Relaxed structures from a DFT study of the B20 CoSi(001) / about 10 Å of melt-quenched TaN / B20 CoSi(001) junction

They can include metastable forms and reference structures, such as a clean host or a free molecule. Learned potentials proposed many of the starting structures, and made any amorphous part.

One of the parted halves (40 Co, 32 N, 40 Si and 32 Ta atoms, net moment 0.7 μB), relaxed in r2SCAN with the first 32 atoms held:
144
Lattice="8.7648 0 0 0 8.7648 0 0 0 45" pbc="T T F"
Si 0.047 0.868 6.547
Si 4.429 0.868 6.547
Co 0.915 3.106 6.5
Co 5.297 3.106 6.5
Si 0.047 5.25 6.547
Si 4.429 5.25 6.547
Co 0.915 7.488 6.5
Co 5.297 7.488 6.5
Co 2.191 0.915 7.415
Co 6.574 0.915 7.415
Si 3.059 3.059 7.368
Si 7.441 3.059 7.368
Co 2.191 5.297 7.415
Co 6.574 5.297 7.415
Si 3.059 7.441 7.368
Si 7.441 7.441 7.368
Co 0 0 8.691
Co 4.382 0 8.691
Si 0.868 2.238 8.738
Si 5.25 2.238 8.738
Co 0 4.382 8.691
Co 4.382 4.382 8.691
Si 0.868 6.621 8.738
Si 5.25 6.621 8.738
Si 2.238 0.047 9.559
Si 6.621 0.047 9.559
Co 3.106 2.191 9.606
Co 7.488 2.191 9.606
Si 2.238 4.429 9.559
Si 6.621 4.429 9.559
Co 3.106 6.574 9.606
Co 7.488 6.574 9.606
Si 0.046 0.869 10.936
Si 4.436 0.869 10.938
Co 0.913 3.111 10.889
Co 5.301 3.113 10.889
Co 0.922 7.492 10.895
Co 5.301 7.481 10.893
Si 0.049 5.256 10.957
Si 4.435 5.257 10.952
Si 3.054 3.077 11.745
Co 2.175 0.911 11.795
Co 6.58 0.917 11.803
Si 7.447 3.06 11.771
Co 2.182 5.322 11.821
Co 6.583 5.299 11.821
Si 3.051 7.438 11.768
Si 7.441 7.434 11.761
Si 5.284 2.273 13.116
Co 4.38 4.396 13.087
Co 8.746 4.372 13.099
Co 0.017 8.73 13.051
Co 4.382 8.733 13.052
Si 0.849 2.213 13.151
Si 0.9 6.629 13.234
Si 5.261 6.604 13.167
Co 3.098 2.259 13.925
Si 2.243 4.439 13.95
Si 2.219 0.063 13.971
Si 6.682 0.052 13.95
Co 7.514 2.178 14.043
Si 6.643 4.448 14.001
Co 7.531 6.609 14.025
Co 3.116 6.59 14.084
Si 4.45 0.914 15.116
Co 0.886 3.133 15.249
Co 5.288 3.134 15.253
Co 5.319 7.533 15.267
Si 0.004 5.239 15.476
Si 4.429 5.283 15.528
Co 0.95 7.568 15.468
Si 0.057 1.035 16.035
Co 6.511 0.911 16.13
Co 2.324 1.041 16.056
Si 3.155 3.131 16.183
Co 2.138 5.268 16.154
Co 6.629 5.343 16.165
Si 7.474 7.589 16.184
Si 7.337 3.124 16.293
Si 3.201 7.515 16.29
Ta 4.424 0.964 17.657
Ta 0.816 3.346 17.81
Ta 5.509 6.974 17.943
Ta 8.723 6.246 18.032
Ta 1.556 0.05 18.175
Ta 3.029 5.603 18.289
Ta 7.585 1.151 18.463
N 4.941 4.943 18.713
Ta 6.952 4.29 18.942
N 5.734 1.984 19.005
N 1.796 6.986 19.187
N 2.236 3.774 19.307
N 3.121 0.975 19.559
N 8.288 2.825 19.634
Ta 4.206 3.152 19.729
N 0.393 0.433 19.837
N 5.972 7.247 19.987
N 8.058 5.705 20.075
Ta 5.061 0.211 20.211
Ta 1.346 2.217 20.448
Ta 1.342 5.337 20.467
Ta 7.802 7.881 20.622
Ta 4.85 5.776 20.734
N 5.827 3.938 20.835
Ta 2.352 8.035 21.009
Ta 6.933 2.148 21.3
N 2.988 6.012 21.63
N 0.637 7.016 21.731
N 3.581 3.181 21.786
N 0.957 3.863 21.895
N 1.714 0.941 22.121
N 4.175 8.421 22.111
N 7.927 0.671 22.407
Ta 7.953 5.455 22.436
N 5.945 6.15 22.559
Ta 3.596 1.524 22.902
N 7.448 3.605 22.879
Ta 5.367 3.99 22.952
N 5.655 1.799 23.089
Ta 6.115 8.522 23.144
Ta 2.473 4.292 23.218
Ta 0.397 2.287 23.333
Ta 3.974 6.601 23.446
Ta 0.353 8.14 23.356
N 8.76 6.038 24.118
N 4.035 3.362 24.452
N 1.368 0.68 24.749
N 1.237 3.706 24.877
N 7.331 8.109 24.875
N 7.78 1.951 24.984
Ta 5.764 2.338 25.147
N 3.346 7.117 25.349
Ta 2.703 2.088 25.402
Ta 1.721 5.85 25.645
Ta 4.931 8.197 25.738
Ta 4.637 5.148 25.938
Ta 7.561 6.234 25.887
Ta 8.709 0.257 26.036
Ta 8.477 3.343 26.104
N 6.534 4.119 26.09
N 4.366 1.265 26.28
N 2.899 4.765 26.7
N 5.758 6.66 26.717
N 0.284 7.158 26.744

One of the parted halves (40 Co and 40 Si atoms), relaxed in r2SCAN with the first 32 atoms held:
80
Lattice="8.7648 0 0 0 8.7648 0 0 0 45" pbc="T T F"
Co 1.687 1.337 34.429
Co 6.069 1.337 34.429
Co 1.687 5.719 34.429
Co 6.069 5.719 34.429
Si 0.819 3.481 34.476
Si 5.202 3.481 34.476
Si 0.819 7.863 34.476
Si 5.202 7.863 34.476
Si 3.831 1.29 35.297
Si 8.213 1.29 35.297
Co 2.963 3.528 35.344
Co 7.346 3.528 35.344
Si 3.831 5.672 35.297
Si 8.213 5.672 35.297
Co 2.963 7.91 35.344
Co 7.346 7.91 35.344
Co 0.772 2.613 36.621
Co 5.155 2.613 36.621
Co 0.772 6.996 36.621
Co 5.155 6.996 36.621
Si 1.64 0.469 36.668
Si 6.022 0.469 36.668
Si 1.64 4.852 36.668
Si 6.022 4.852 36.668
Co 3.878 0.422 37.535
Co 8.261 0.422 37.535
Si 3.011 2.66 37.488
Si 7.393 2.66 37.488
Co 3.878 4.804 37.535
Co 8.261 4.804 37.535
Si 3.011 7.043 37.488
Si 7.393 7.043 37.488
Si 1.607 0.378 27.956
Si 5.989 0.378 27.956
Co 0.8 2.578 27.999
Co 5.183 2.578 27.998
Si 1.607 4.759 27.956
Si 5.99 4.76 27.956
Co 0.801 6.96 27.998
Co 5.183 6.96 27.998
Si 2.995 2.638 28.571
Si 7.378 2.638 28.571
Si 2.996 7.021 28.572
Si 7.378 7.021 28.572
Co 3.835 0.41 28.789
Co 8.218 0.41 28.79
Co 3.835 4.793 28.79
Co 8.218 4.792 28.79
Co 1.693 1.321 30.077
Co 6.075 1.321 30.077
Si 0.814 3.474 30.088
Si 5.196 3.474 30.087
Co 1.693 5.703 30.077
Co 6.075 5.703 30.076
Si 0.814 7.856 30.088
Si 5.197 7.856 30.087
Si 3.831 1.298 30.898
Si 8.213 1.299 30.898
Si 3.831 5.681 30.898
Si 8.213 5.681 30.898
Co 2.95 3.53 30.957
Co 7.332 3.53 30.957
Co 2.95 7.913 30.957
Co 7.333 7.913 30.957
Co 0.771 2.617 32.245
Co 5.153 2.617 32.245
Co 0.771 7 32.245
Co 5.154 7 32.245
Si 1.636 0.469 32.287
Si 6.019 0.469 32.286
Si 1.636 4.851 32.286
Si 6.019 4.851 32.286
Co 3.876 0.427 33.146
Co 8.258 0.427 33.146
Si 3.01 2.665 33.099
Si 7.392 2.665 33.099
Co 3.876 4.809 33.146
Co 8.258 4.809 33.146
Si 3.01 7.047 33.099
Si 7.392 7.047 33.099

One of the parted halves (40 Co and 40 Si atoms), relaxed in r2SCAN with the first 32 atoms held:
80
Lattice="8.7648 0 0 0 8.7648 0 0 0 45" pbc="T T F"
Co 1.687 1.337 34.429
Co 6.069 1.337 34.429
Co 1.687 5.719 34.429
Co 6.069 5.719 34.429
Si 0.819 3.481 34.476
Si 5.202 3.481 34.476
Si 0.819 7.863 34.476
Si 5.202 7.863 34.476
Si 3.831 1.29 35.297
Si 8.213 1.29 35.297
Co 2.963 3.528 35.344
Co 7.346 3.528 35.344
Si 3.831 5.672 35.297
Si 8.213 5.672 35.297
Co 2.963 7.91 35.344
Co 7.346 7.91 35.344
Co 0.772 2.613 36.621
Co 5.155 2.613 36.621
Co 0.772 6.996 36.621
Co 5.155 6.996 36.621
Si 1.64 0.469 36.668
Si 6.022 0.469 36.668
Si 1.64 4.852 36.668
Si 6.022 4.852 36.668
Co 3.878 0.422 37.535
Co 8.261 0.422 37.535
Si 3.011 2.66 37.488
Si 7.393 2.66 37.488
Co 3.878 4.804 37.535
Co 8.261 4.804 37.535
Si 3.011 7.043 37.488
Si 7.393 7.043 37.488
Si 1.607 0.391 27.891
Si 5.99 0.391 27.891
Co 0.789 2.563 27.938
Co 5.171 2.563 27.938
Si 1.607 4.773 27.891
Si 5.99 4.773 27.892
Co 0.789 6.946 27.938
Co 5.171 6.946 27.938
Si 2.977 2.624 28.512
Si 7.359 2.624 28.512
Si 2.977 7.006 28.512
Si 7.359 7.006 28.512
Co 3.848 0.388 28.777
Co 8.231 0.388 28.777
Co 3.848 4.77 28.777
Co 8.231 4.77 28.777
Co 1.707 1.32 30.055
Co 6.089 1.32 30.055
Si 0.826 3.474 30.063
Si 5.208 3.474 30.063
Co 1.707 5.702 30.055
Co 6.089 5.702 30.055
Si 0.826 7.856 30.063
Si 5.208 7.856 30.063
Si 3.842 1.296 30.878
Si 8.225 1.296 30.878
Co 2.952 3.538 30.946
Co 7.335 3.538 30.946
Si 3.842 5.679 30.878
Si 8.225 5.679 30.878
Co 2.952 7.921 30.945
Co 7.334 7.921 30.945
Co 0.772 2.611 32.227
Co 5.155 2.611 32.227
Co 0.772 6.993 32.227
Co 5.155 6.993 32.227
Si 1.639 0.466 32.278
Si 6.021 0.466 32.278
Si 1.639 4.848 32.278
Si 6.021 4.848 32.278
Co 3.881 0.419 33.143
Co 8.263 0.419 33.143
Si 3.012 2.657 33.086
Si 7.394 2.657 33.086
Co 3.881 4.801 33.143
Co 8.263 4.801 33.143
Si 3.012 7.04 33.086
Si 7.395 7.04 33.086

One of the parted halves (48 Co, 32 N, 48 Si and 32 Ta atoms), relaxed in r2SCAN with the first 32 atoms held:
160
Lattice="8.7648 0 0 0 8.7648 0 0 0 45" pbc="T T F"
Si 0.047 0.868 6.547
Si 4.429 0.868 6.547
Co 0.915 3.106 6.5
Co 5.297 3.106 6.5
Si 0.047 5.25 6.547
Si 4.429 5.25 6.547
Co 0.915 7.488 6.5
Co 5.297 7.488 6.5
Co 2.191 0.915 7.415
Co 6.574 0.915 7.415
Si 3.059 3.059 7.368
Si 7.441 3.059 7.368
Co 2.191 5.297 7.415
Co 6.574 5.297 7.415
Si 3.059 7.441 7.368
Si 7.441 7.441 7.368
Co 0 0 8.691
Co 4.382 0 8.691
Si 0.868 2.238 8.738
Si 5.25 2.238 8.738
Co 0 4.382 8.691
Co 4.382 4.382 8.691
Si 0.868 6.621 8.738
Si 5.25 6.621 8.738
Si 2.238 0.047 9.559
Si 6.621 0.047 9.559
Co 3.106 2.191 9.606
Co 7.488 2.191 9.606
Si 2.238 4.429 9.559
Si 6.621 4.429 9.559
Co 3.106 6.574 9.606
Co 7.488 6.574 9.606
Si 0.048 0.863 10.935
Si 4.428 0.863 10.935
Co 0.914 3.101 10.893
Co 5.297 3.096 10.892
Si 0.047 5.247 10.93
Si 4.432 5.246 10.925
Co 0.908 7.485 10.892
Co 5.296 7.484 10.89
Si 7.439 3.058 11.748
Si 3.051 7.447 11.743
Co 2.191 0.917 11.803
Co 6.575 0.907 11.793
Si 3.058 3.05 11.754
Co 2.188 5.296 11.787
Co 6.576 5.304 11.793
Si 7.442 7.44 11.757
Co 4.356 -0.001 13.08
Si 0.869 2.237 13.127
Si 5.247 2.216 13.138
Co 4.386 4.371 13.051
Co 8.745 4.389 13.072
Si 0.855 6.608 13.139
Si 5.254 6.625 13.119
Co 8.76 8.759 13.087
Si 6.618 0.046 13.935
Si 2.242 4.423 13.913
Si 6.624 4.448 13.942
Si 2.231 0.07 13.978
Co 3.105 2.188 14.043
Co 7.494 2.202 13.973
Co 3.095 6.581 13.954
Co 7.488 6.557 14.045
Co 5.369 3.126 15.243
Co 0.908 3.167 15.232
Co 5.301 7.528 15.233
Si 0.036 0.877 15.338
Si 4.434 5.244 15.264
Co 0.913 7.497 15.296
Si 4.409 0.928 15.436
Si 8.753 5.247 15.47
Co 6.573 0.928 16.102
Co 2.232 5.253 16.087
Si 3.087 7.47 16.056
Si 7.514 3.11 16.169
Si 3.286 3.176 16.248
Si 7.49 7.478 16.213
Co 2.183 1.021 16.263
Co 6.483 5.331 16.257
Ta 1.13 3.546 17.84
Ta 1.019 6.705 17.842
N 1.245 1.546 17.896
Ta 4.795 8.482 17.872
N 7.783 2.926 17.989
N 5.856 4.89 18.048
Ta 5.594 2.788 18.115
Ta 3.974 5.738 18.065
Ta 7.948 0.78 18.213
Ta 7.076 6.336 18.706
N 0.22 5.175 18.906
N 3.04 7.457 18.899
N 6.463 8.191 19.008
Ta 2.222 0.501 19.165
N 4.252 1.279 19.184
N 0.388 8.068 19.177
Ta 7.842 3.741 19.992
N 3.717 5.316 20.014
N 5.825 3.105 20.091
N 8.159 1.454 20.286
Ta 6.117 0.964 20.358
Ta 2.096 4.397 20.746
N 6.972 5.562 20.771
Ta 3.382 7.008 21.076
Ta 0.202 8.067 21.204
N 4.821 8.326 21.174
N 2.069 0.331 21.29
Ta 3.632 1.757 21.279
N 1.386 6.28 21.602
Ta 0.644 2.191 21.737
Ta 5.652 4.131 21.917
Ta 6.238 7.158 21.973
N 3.636 3.585 22.088
N 7.62 3.435 22.203
N 5.488 1.809 22.344
Ta 8.482 5.346 22.466
N 4.586 5.99 22.621
N 8.67 0.482 22.859
N 1.268 3.982 22.861
Ta 2.666 5.403 23.336
Ta 2.118 0.328 23.418
Ta 7.139 1.757 23.482
N 6.397 7.859 23.835
Ta 4.178 2.36 23.962
N 5.59 3.901 24.056
N 1.791 7.071 24.323
Ta 8.516 7.802 24.431
N 8.055 5.693 24.499
Ta 5.954 5.831 24.495
Ta 1.221 2.841 24.62
N 3.726 0.572 24.914
N 2.929 3.865 25.042
N 7.982 2.851 25.062
N 1.138 0.726 25.214
Ta 5.608 8.715 25.531
N 4.474 6.871 25.805
Ta 6.08 2.869 25.994
Ta 2.625 7.879 26.012
Ta 8.228 4.68 26.3
N 7.735 7.967 26.345
N 6.123 4.994 26.394
Ta 8.324 1.193 26.482
Ta 3.984 4.89 26.498
Ta 3.243 1.957 26.659
Co 1.019 3.122 27.744
Co 0.673 7.53 27.701
Co 4.824 7.618 27.677
Si 5.749 1.012 28.02
Si 1.639 5.465 28.043
Si 7.158 7.573 28.039
Si 5.971 5.324 28.254
Si 1.426 0.796 28.404
Co 5.008 3.119 28.378
Si 7.428 3.09 28.398
Co 8.199 5.346 28.509
Si 2.813 7.548 28.732
Co 3.568 1.004 28.832
Co 3.76 5.466 28.844
Co 7.991 0.913 28.861
Si 2.91 3.393 28.948

One of the parted halves (48 Co, 32 N, 48 Si and 32 Ta atoms, net moment 2.1 μB), relaxed in r2SCAN with the first 32 atoms held:
160
Lattice="8.7648 0 0 0 8.7648 0 0 0 45" pbc="T T F"
Si 0.047 0.868 6.547
Si 4.429 0.868 6.547
Co 0.915 3.106 6.5
Co 5.297 3.106 6.5
Si 0.047 5.25 6.547
Si 4.429 5.25 6.547
Co 0.915 7.488 6.5
Co 5.297 7.488 6.5
Co 2.191 0.915 7.415
Co 6.574 0.915 7.415
Si 3.059 3.059 7.368
Si 7.441 3.059 7.368
Co 2.191 5.297 7.415
Co 6.574 5.297 7.415
Si 3.059 7.441 7.368
Si 7.441 7.441 7.368
Co 0 0 8.691
Co 4.382 0 8.691
Si 0.868 2.238 8.738
Si 5.25 2.238 8.738
Co 0 4.382 8.691
Co 4.382 4.382 8.691
Si 0.868 6.621 8.738
Si 5.25 6.621 8.738
Si 2.238 0.047 9.559
Si 6.621 0.047 9.559
Co 3.106 2.191 9.606
Co 7.488 2.191 9.606
Si 2.238 4.429 9.559
Si 6.621 4.429 9.559
Co 3.106 6.574 9.606
Co 7.488 6.574 9.606
Si 4.433 0.872 10.946
Co 0.916 3.102 10.896
Co 5.298 3.103 10.891
Si 0.049 5.254 10.946
Si 4.434 5.254 10.938
Co 0.909 7.494 10.897
Co 5.296 7.493 10.897
Si 0.051 0.871 10.952
Co 2.204 0.928 11.828
Co 6.573 0.915 11.812
Si 3.061 3.062 11.756
Si 7.44 3.065 11.753
Co 2.185 5.304 11.799
Co 6.577 5.309 11.801
Si 3.05 7.448 11.754
Si 7.442 7.444 11.769
Co 4.343 0.002 13.096
Co 8.76 -0.001 13.096
Si 0.87 2.239 13.14
Si 5.248 2.225 13.148
Co 4.383 4.372 13.06
Co 8.743 4.386 13.084
Si 5.254 6.625 13.127
Si 0.856 6.613 13.155
Si 2.242 4.43 13.926
Si 6.624 0.049 13.952
Si 2.223 0.069 14.003
Co 7.498 2.209 13.99
Si 6.621 4.456 13.956
Co 3.1 6.59 13.97
Co 3.109 2.182 14.054
Co 7.485 6.561 14.058
Co 0.913 3.165 15.241
Co 5.299 7.531 15.238
Co 5.368 3.128 15.253
Si 4.424 5.239 15.281
Co 0.906 7.495 15.31
Si 0.031 0.877 15.36
Si 4.405 0.938 15.473
Si 8.748 5.245 15.489
Co 6.572 0.93 16.113
Co 2.227 5.26 16.096
Si 3.078 7.463 16.08
Si 7.51 3.113 16.198
Si 7.49 7.479 16.232
Co 2.177 1.014 16.281
Si 3.28 3.184 16.288
Co 6.475 5.339 16.266
N 1.231 1.549 17.921
Ta 1.127 3.552 17.868
Ta 1.01 6.7 17.868
Ta 4.763 8.481 17.891
N 7.768 2.929 18.008
Ta 5.569 2.781 18.128
N 5.834 4.893 18.059
Ta 3.949 5.728 18.101
Ta 7.93 0.783 18.233
Ta 7.052 6.338 18.719
N 0.193 5.181 18.917
N 3.013 7.455 18.928
N 6.44 8.194 19.017
Ta 2.197 0.501 19.194
N 4.229 1.282 19.208
N 0.367 8.068 19.197
Ta 7.826 3.746 20.004
N 5.811 3.107 20.105
N 3.717 5.319 20.053
N 8.143 1.457 20.305
Ta 6.097 0.966 20.374
Ta 2.089 4.404 20.777
N 6.951 5.568 20.786
Ta 3.364 7.012 21.111
Ta 0.175 8.078 21.224
N 4.804 8.327 21.194
N 2.045 0.335 21.317
Ta 3.614 1.755 21.306
N 1.36 6.285 21.624
Ta 0.627 2.2 21.753
Ta 5.629 4.133 21.927
Ta 6.219 7.162 21.996
N 3.618 3.583 22.111
N 7.606 3.442 22.212
N 5.472 1.809 22.358
Ta 8.462 5.351 22.483
N 4.571 5.987 22.652
N 8.635 0.502 22.872
N 1.248 3.989 22.894
Ta 2.097 0.321 23.442
Ta 2.638 5.424 23.361
Ta 7.113 1.796 23.504
N 6.37 7.853 23.86
Ta 4.16 2.352 23.991
N 5.596 3.884 24.063
N 1.759 7.074 24.359
Ta 8.487 7.821 24.441
N 8.027 5.707 24.507
Ta 5.919 5.825 24.512
Ta 1.214 2.842 24.654
N 3.705 0.575 24.948
N 7.973 2.87 25.084
N 2.938 3.847 25.07
N 1.098 0.717 25.212
Ta 5.592 8.717 25.556
N 4.449 6.867 25.801
Ta 6.075 2.881 26.023
Ta 2.605 7.883 26.049
Ta 8.212 4.708 26.303
N 6.101 4.997 26.416
N 7.732 7.974 26.362
Ta 8.313 1.206 26.502
Ta 3.943 4.906 26.542
Ta 3.283 1.969 26.705
Co 1.052 3.173 27.722
Co 0.669 7.588 27.748
Co 4.822 7.619 27.719
Si 5.798 1.018 28.036
Si 1.663 5.542 28.006
Si 7.165 7.573 28.057
Si 5.991 5.337 28.265
Si 1.476 0.871 28.383
Si 7.458 3.119 28.418
Co 5.03 3.112 28.459
Co 8.222 5.378 28.505
Si 2.803 7.574 28.806
Co 7.997 0.923 28.883
Si 2.913 3.482 28.946
Co 3.804 5.524 28.906
Co 3.655 0.97 28.951

One of the parted halves (32 Co and 32 Si atoms), relaxed in r2SCAN with the first 32 atoms held:
64
Lattice="8.7648 0 0 0 8.7648 0 0 0 45" pbc="T T F"
Co 1.513 1.92 34.638
Co 5.895 1.92 34.638
Co 1.513 6.303 34.638
Co 5.895 6.303 34.638
Si 0.645 4.064 34.685
Si 5.028 4.064 34.685
Si 0.645 8.447 34.685
Si 5.028 8.447 34.685
Si 3.657 1.873 35.506
Si 8.039 1.873 35.506
Si 3.657 6.256 35.506
Si 8.039 6.256 35.506
Co 2.79 4.111 35.553
Co 7.172 4.111 35.553
Co 2.79 8.494 35.553
Co 7.172 8.494 35.553
Co 0.598 3.197 36.829
Co 4.981 3.197 36.829
Co 0.598 7.579 36.829
Co 4.981 7.579 36.829
Si 1.466 1.053 36.876
Si 5.848 1.053 36.876
Si 1.466 5.435 36.876
Si 5.848 5.435 36.876
Co 3.704 1.006 37.744
Co 8.087 1.006 37.744
Si 2.837 3.244 37.697
Si 7.219 3.244 37.697
Co 3.704 5.388 37.744
Co 8.087 5.388 37.744
Si 2.837 7.626 37.697
Si 7.219 7.626 37.697
Co 1.498 1.966 30.344
Co 5.88 1.965 30.344
Si 0.68 4.14 30.295
Si 5.062 4.14 30.296
Co 1.498 6.348 30.344
Co 5.88 6.348 30.344
Si 0.68 8.522 30.295
Si 5.062 8.522 30.295
Si 3.691 1.906 30.922
Si 8.074 1.906 30.921
Si 3.691 6.288 30.921
Si 8.074 6.289 30.921
Co 2.822 4.142 31.177
Co 7.205 4.142 31.176
Co 2.823 8.524 31.176
Co 7.205 8.524 31.177
Si 1.46 1.054 32.467
Si 5.842 1.054 32.467
Co 0.582 3.209 32.459
Co 4.964 3.209 32.459
Si 1.46 5.436 32.467
Si 5.843 5.436 32.467
Co 0.582 7.591 32.459
Co 4.964 7.591 32.459
Co 3.711 0.995 33.348
Co 8.093 0.995 33.348
Si 2.828 3.233 33.275
Si 7.211 3.233 33.275
Co 3.711 5.377 33.348
Co 8.093 5.377 33.348
Si 2.828 7.615 33.275
Si 7.211 7.615 33.275
